Relaxed surfaces of Y2VO5 (C2/c)

Miller indices refer to the conventional cell with roughly a = 15.4 Å, b = 6.9 Å, c = 10.6 Å, beta = 122.5°. A slab's termination, or an adsorbate's site, needn't be the most stable one. Unless it was free, the lattice is the bulk crystal's, which may come from another functional.

A (110) slab with H2O added as an adsorbate (H2O41V8Y16, net moment 8 μB), relaxed in r2SCAN+U with the first 21 atoms held:
67
Lattice="8.2782 0 0 -3.3575 9.0043 0 0 0 26.5929" pbc="T T F"
O 7.468 0.003 6.468
O -1.411 7.069 6.554
V 5.048 7.556 6.561
O 1.594 4.287 6.7
O 1.979 1.504 6.82
O 6.249 3.785 7.169
Y -0.384 5.212 7.426
Y -0.221 8.688 7.51
O 4.172 6.377 7.649
V 1.841 2.948 7.68
Y 6.76 1.729 7.778
O 5.009 0.496 8.227
O 0.709 6.864 8.48
O 0.335 2.981 8.594
O 3.213 3.073 8.736
Y 4.934 4.597 8.759
Y 2.756 7.532 8.964
O 7.694 0.148 9.324
O -1.353 5.324 9.481
O -0.921 8.991 9.538
O 5.918 2.66 9.766
Y 4.166 1.517 10.305
O 3.679 5.907 10.266
V 0.805 0.176 10.373
Y -0.564 3.488 10.711
Y -0.352 6.87 10.687
O 1.577 8.23 10.877
O 1.029 5.1 11.108
O 0.804 1.731 11.241
V 2.76 4.951 11.442
O 3.597 3.4 11.524
O -2.168 8.056 11.695
O -1.363 5.554 12.422
O 4.532 1.217 12.566
V 1.985 8.659 12.615
O -0.954 2.885 12.852
O 3.71 8.491 12.972
O 3.148 5.407 13.175
Y 0.391 1.09 13.353
Y 5.104 6.707 13.435
Y 3.947 3.13 13.785
V -1.028 4.407 13.758
O 1.056 7.719 13.81
O 2.182 1.923 14.293
O 5.626 4.64 14.56
O -2.166 8.277 14.606
O 0.314 4.52 14.894
Y 2.009 6.073 15.064
Y 3.169 0.049 15.292
O -0.498 1.583 15.449
O 4.881 1.593 15.4
O 4.028 6.752 15.609
O 3.047 4.091 15.697
Y 1.341 2.866 16.251
V 6.297 1.718 16.398
O 0.647 7.273 16.468
Y 5.099 8.417 16.627
Y 4.785 4.908 16.764
O 1.851 0.821 16.893
O 6.285 3.202 17.196
O 6.539 0.408 17.418
V -0.304 6.188 17.481
O -2.06 6.537 17.514
O 0.883 4.703 17.696
H 1.786 4.886 18.126
O 3.362 5.036 18.411
H 3.51 5.25 19.334

A (110) slab with H2O added as an adsorbate (H2O41V8Y16, net moment 8 μB), relaxed in r2SCAN+U with the first 21 atoms held:
67
Lattice="8.2782 0 0 -3.3575 9.0043 0 0 0 26.5929" pbc="T T F"
O 7.468 0.003 6.468
O -1.411 7.069 6.554
V 5.048 7.556 6.561
O 1.594 4.287 6.7
O 1.979 1.504 6.82
O 6.249 3.785 7.169
Y -0.384 5.212 7.426
Y -0.221 8.688 7.51
O 4.172 6.377 7.649
V 1.841 2.948 7.68
Y 6.76 1.729 7.778
O 5.009 0.496 8.227
O 0.709 6.864 8.48
O 0.335 2.981 8.594
O 3.213 3.073 8.736
Y 4.934 4.597 8.759
Y 2.756 7.532 8.964
O 7.694 0.148 9.324
O -1.353 5.324 9.481
O -0.921 8.991 9.538
O 5.918 2.66 9.766
Y 4.164 1.518 10.305
O 3.676 5.906 10.272
V 0.804 0.178 10.375
Y -0.562 3.485 10.704
Y -0.35 6.872 10.686
O 1.578 8.233 10.875
O 1.026 5.101 11.119
O 0.81 1.729 11.247
O 3.589 3.399 11.529
V 2.758 4.954 11.453
O -2.165 8.053 11.694
O -1.373 5.551 12.412
O 4.535 1.224 12.559
V 1.988 8.666 12.613
O -0.966 2.878 12.84
O 3.715 8.496 12.964
O 3.147 5.395 13.191
Y 0.396 1.095 13.365
Y 5.098 6.715 13.423
V -1.015 4.403 13.737
Y 3.932 3.113 13.787
O 1.061 7.723 13.803
O 2.178 1.932 14.307
O 5.634 4.632 14.56
O -2.167 8.276 14.607
O 0.336 4.504 14.849
Y 1.987 6.089 15.084
Y 3.174 0.022 15.327
O 4.885 1.565 15.393
O -0.507 1.595 15.457
O 4.029 6.748 15.605
O 3.06 4.096 15.76
Y 1.326 2.877 16.271
V 6.29 1.686 16.404
O 0.599 7.251 16.444
Y 5.129 8.396 16.639
Y 4.868 4.919 16.666
O 1.844 0.833 16.911
O 6.237 3.163 17.222
O 6.544 0.369 17.415
V -0.266 6.056 17.504
O -2.06 6.521 17.492
O 0.843 4.678 17.697
H 2.297 4.985 18.223
O 3.285 5.13 18.435
H 3.341 5.512 19.313

A (110) slab with NH3 added as an adsorbate (H3NO40V8Y16, net moment 8 μB), relaxed in r2SCAN+U with the first 21 atoms held:
68
Lattice="8.2782 0 0 -3.3575 9.0043 0 0 0 26.5929" pbc="T T F"
O 7.468 0.003 6.468
O -1.411 7.069 6.554
V 5.048 7.556 6.561
O 1.594 4.287 6.7
O 1.979 1.504 6.82
O 6.249 3.785 7.169
Y -0.384 5.212 7.426
Y -0.221 8.688 7.51
O 4.172 6.377 7.649
V 1.841 2.948 7.68
Y 6.76 1.729 7.778
O 5.009 0.496 8.227
O 0.709 6.864 8.48
O 0.335 2.981 8.594
O 3.213 3.073 8.736
Y 4.934 4.597 8.759
Y 2.756 7.532 8.964
O 7.694 0.148 9.324
O -1.353 5.324 9.481
O -0.921 8.991 9.538
O 5.918 2.66 9.766
Y 4.163 1.518 10.306
O 3.675 5.905 10.272
V 0.803 0.179 10.377
Y -0.562 3.483 10.701
Y -0.35 6.873 10.684
O 1.58 8.233 10.876
O 1.024 5.1 11.129
O 0.813 1.729 11.251
O 3.588 3.399 11.532
V 2.758 4.955 11.455
O -2.167 8.05 11.692
O -1.377 5.558 12.408
O 4.535 1.225 12.558
V 1.987 8.667 12.614
O -0.975 2.878 12.835
O 3.716 8.501 12.963
O 3.156 5.397 13.194
Y 0.391 1.106 13.372
Y 5.099 6.721 13.419
V -1.013 4.409 13.727
Y 3.934 3.113 13.791
O 1.056 7.724 13.8
O 2.18 1.934 14.307
O 5.641 4.632 14.557
O -2.173 8.279 14.612
O 0.351 4.496 14.824
Y 1.987 6.089 15.08
Y 3.174 0.02 15.329
O 4.886 1.552 15.387
O -0.512 1.607 15.473
O 4.016 6.753 15.631
O 3.065 4.103 15.783
Y 1.324 2.888 16.275
V 6.278 1.676 16.413
O 0.602 7.244 16.445
Y 5.133 8.403 16.646
Y 4.889 4.931 16.662
O 1.853 0.843 16.916
O 6.186 3.138 17.25
O 6.534 0.354 17.42
V -0.271 6.046 17.5
O -2.077 6.549 17.501
O 0.732 4.624 17.696
H 2.493 4.931 18.543
N 3.495 4.953 18.783
H 3.672 4.142 19.368
H 3.644 5.76 19.38

A (110) slab with NH3 added as an adsorbate (H3NO40V8Y16, net moment 8 μB), relaxed in r2SCAN+U with the first 21 atoms held:
68
Lattice="8.2782 0 0 -3.3575 9.0043 0 0 0 26.5929" pbc="T T F"
O 7.468 0.003 6.468
O -1.411 7.069 6.554
V 5.048 7.556 6.561
O 1.594 4.287 6.7
O 1.979 1.504 6.82
O 6.249 3.785 7.169
Y -0.384 5.212 7.426
Y -0.221 8.688 7.51
O 4.172 6.377 7.649
V 1.841 2.948 7.68
Y 6.76 1.729 7.778
O 5.009 0.496 8.227
O 0.709 6.864 8.48
O 0.335 2.981 8.594
O 3.213 3.073 8.736
Y 4.934 4.597 8.759
Y 2.756 7.532 8.964
O 7.694 0.148 9.324
O -1.353 5.324 9.481
O -0.921 8.991 9.538
O 5.918 2.66 9.766
Y 4.163 1.516 10.312
O 3.672 5.904 10.282
V 0.802 0.182 10.382
Y -0.561 3.478 10.693
Y -0.345 6.877 10.675
O 1.585 8.238 10.868
O 1.026 5.092 11.139
O 0.81 1.729 11.269
O 3.602 3.4 11.538
V 2.761 4.954 11.47
O -2.167 8.032 11.67
O -1.372 5.582 12.392
O 4.483 1.193 12.573
V 1.983 8.648 12.615
O -1.02 2.887 12.822
O 3.72 8.538 12.939
O 3.167 5.388 13.21
Y 0.367 1.162 13.399
Y 5.086 6.749 13.396
V -0.977 4.443 13.693
Y 3.949 3.106 13.789
O 1.059 7.686 13.777
O 2.182 1.966 14.321
O 5.679 4.649 14.55
O -2.189 8.309 14.59
O 0.415 4.458 14.74
Y 1.987 6.075 15.133
Y 3.168 0.025 15.272
O 4.903 1.538 15.37
O -0.511 1.64 15.526
O 4.032 6.763 15.596
O 3.117 4.115 15.854
Y 1.35 2.912 16.321
V 6.261 1.665 16.439
O 0.619 7.293 16.409
Y 4.99 4.953 16.576
Y 5.135 8.402 16.646
O 1.886 0.813 16.936
O 6.098 3.102 17.304
O 6.506 0.328 17.434
O 0.666 4.652 17.563
V -0.234 6.194 17.621
O -2.159 6.569 17.558
H 0.496 8.399 18.762
N 0.042 7.611 19.218
H -0.842 7.946 19.587
H 0.624 7.324 19.996

A (110) slab with NH3 added as an adsorbate (H3NO40V8Y16, net moment 8 μB), relaxed in r2SCAN+U with the first 21 atoms held:
68
Lattice="8.2782 0 0 -3.3575 9.0043 0 0 0 26.5929" pbc="T T F"
O 7.468 0.003 6.468
O -1.411 7.069 6.554
V 5.048 7.556 6.561
O 1.594 4.287 6.7
O 1.979 1.504 6.82
O 6.249 3.785 7.169
Y -0.384 5.212 7.426
Y -0.221 8.688 7.51
O 4.172 6.377 7.649
V 1.841 2.948 7.68
Y 6.76 1.729 7.778
O 5.009 0.496 8.227
O 0.709 6.864 8.48
O 0.335 2.981 8.594
O 3.213 3.073 8.736
Y 4.934 4.597 8.759
Y 2.756 7.532 8.964
O 7.694 0.148 9.324
O -1.353 5.324 9.481
O -0.921 8.991 9.538
O 5.918 2.66 9.766
Y 4.162 1.514 10.314
O 3.672 5.904 10.284
V 0.801 0.18 10.383
Y -0.561 3.474 10.694
Y -0.342 6.878 10.672
O 1.587 8.241 10.861
O 1.025 5.088 11.146
O 0.808 1.729 11.273
O 3.606 3.4 11.539
V 2.761 4.953 11.47
O -2.171 8.021 11.658
O -1.368 5.599 12.397
O 4.462 1.179 12.582
V 1.984 8.639 12.612
O -1.041 2.892 12.822
O 3.722 8.554 12.931
O 3.175 5.389 13.208
Y 0.355 1.187 13.404
Y 5.081 6.759 13.392
V -0.972 4.459 13.688
O 1.053 7.663 13.747
Y 3.959 3.108 13.786
O 2.182 1.979 14.327
O 5.688 4.649 14.552
O -2.193 8.326 14.576
O 0.441 4.429 14.705
Y 1.988 6.061 15.137
Y 3.174 0.033 15.23
O 4.913 1.538 15.363
O -0.498 1.638 15.548
O 4.035 6.765 15.588
O 3.134 4.113 15.861
Y 1.365 2.919 16.327
V 6.26 1.665 16.445
O 0.628 7.318 16.359
Y 5.007 4.962 16.578
Y 5.132 8.411 16.629
O 1.908 0.807 16.945
O 6.095 3.102 17.31
O 6.503 0.323 17.436
O 0.681 4.712 17.516
O -2.137 6.591 17.526
V -0.212 6.264 17.62
H -0.502 8.689 18.496
N 0.018 7.943 18.981
H 0.99 8.237 18.984
H -0.307 7.907 19.94

A (110) slab with NH3 added as an adsorbate (H3NO40V8Y16, net moment 8 μB), relaxed in r2SCAN+U with the first 21 atoms held:
68
Lattice="8.2782 0 0 -3.3575 9.0043 0 0 0 26.5929" pbc="T T F"
O 7.468 0.003 6.468
O -1.411 7.069 6.554
V 5.048 7.556 6.561
O 1.594 4.287 6.7
O 1.979 1.504 6.82
O 6.249 3.785 7.169
Y -0.384 5.212 7.426
Y -0.221 8.688 7.51
O 4.172 6.377 7.649
V 1.841 2.948 7.68
Y 6.76 1.729 7.778
O 5.009 0.496 8.227
O 0.709 6.864 8.48
O 0.335 2.981 8.594
O 3.213 3.073 8.736
Y 4.934 4.597 8.759
Y 2.756 7.532 8.964
O 7.694 0.148 9.324
O -1.353 5.324 9.481
O -0.921 8.991 9.538
O 5.918 2.66 9.766
Y 4.164 1.518 10.305
O 3.674 5.905 10.272
V 0.803 0.178 10.377
Y -0.562 3.484 10.701
Y -0.35 6.873 10.684
O 1.58 8.233 10.875
O 1.025 5.1 11.124
O 0.809 1.728 11.252
O 3.588 3.399 11.532
V 2.758 4.953 11.455
O -2.169 8.048 11.69
O -1.377 5.556 12.406
O 4.531 1.224 12.557
V 1.984 8.666 12.614
O -0.974 2.879 12.835
O 3.712 8.5 12.965
O 3.154 5.397 13.192
Y 0.387 1.107 13.373
Y 5.097 6.72 13.418
V -1.014 4.41 13.727
Y 3.932 3.11 13.791
O 1.049 7.72 13.795
O 2.177 1.933 14.307
O 5.639 4.634 14.556
O -2.177 8.28 14.609
O 0.35 4.496 14.824
Y 1.984 6.089 15.078
Y 3.169 0.016 15.33
O 4.882 1.545 15.382
O -0.517 1.608 15.474
O 4.014 6.754 15.626
O 3.063 4.102 15.779
Y 1.322 2.886 16.274
V 6.272 1.673 16.413
O 0.601 7.241 16.443
Y 5.131 8.404 16.643
Y 4.885 4.933 16.66
O 1.849 0.842 16.916
O 6.171 3.134 17.251
O 6.53 0.351 17.417
V -0.274 6.042 17.499
O -2.075 6.548 17.496
O 0.733 4.623 17.694
H 2.484 4.944 18.523
N 3.482 5.012 18.772
H 3.591 5.857 19.324
H 3.678 4.242 19.405
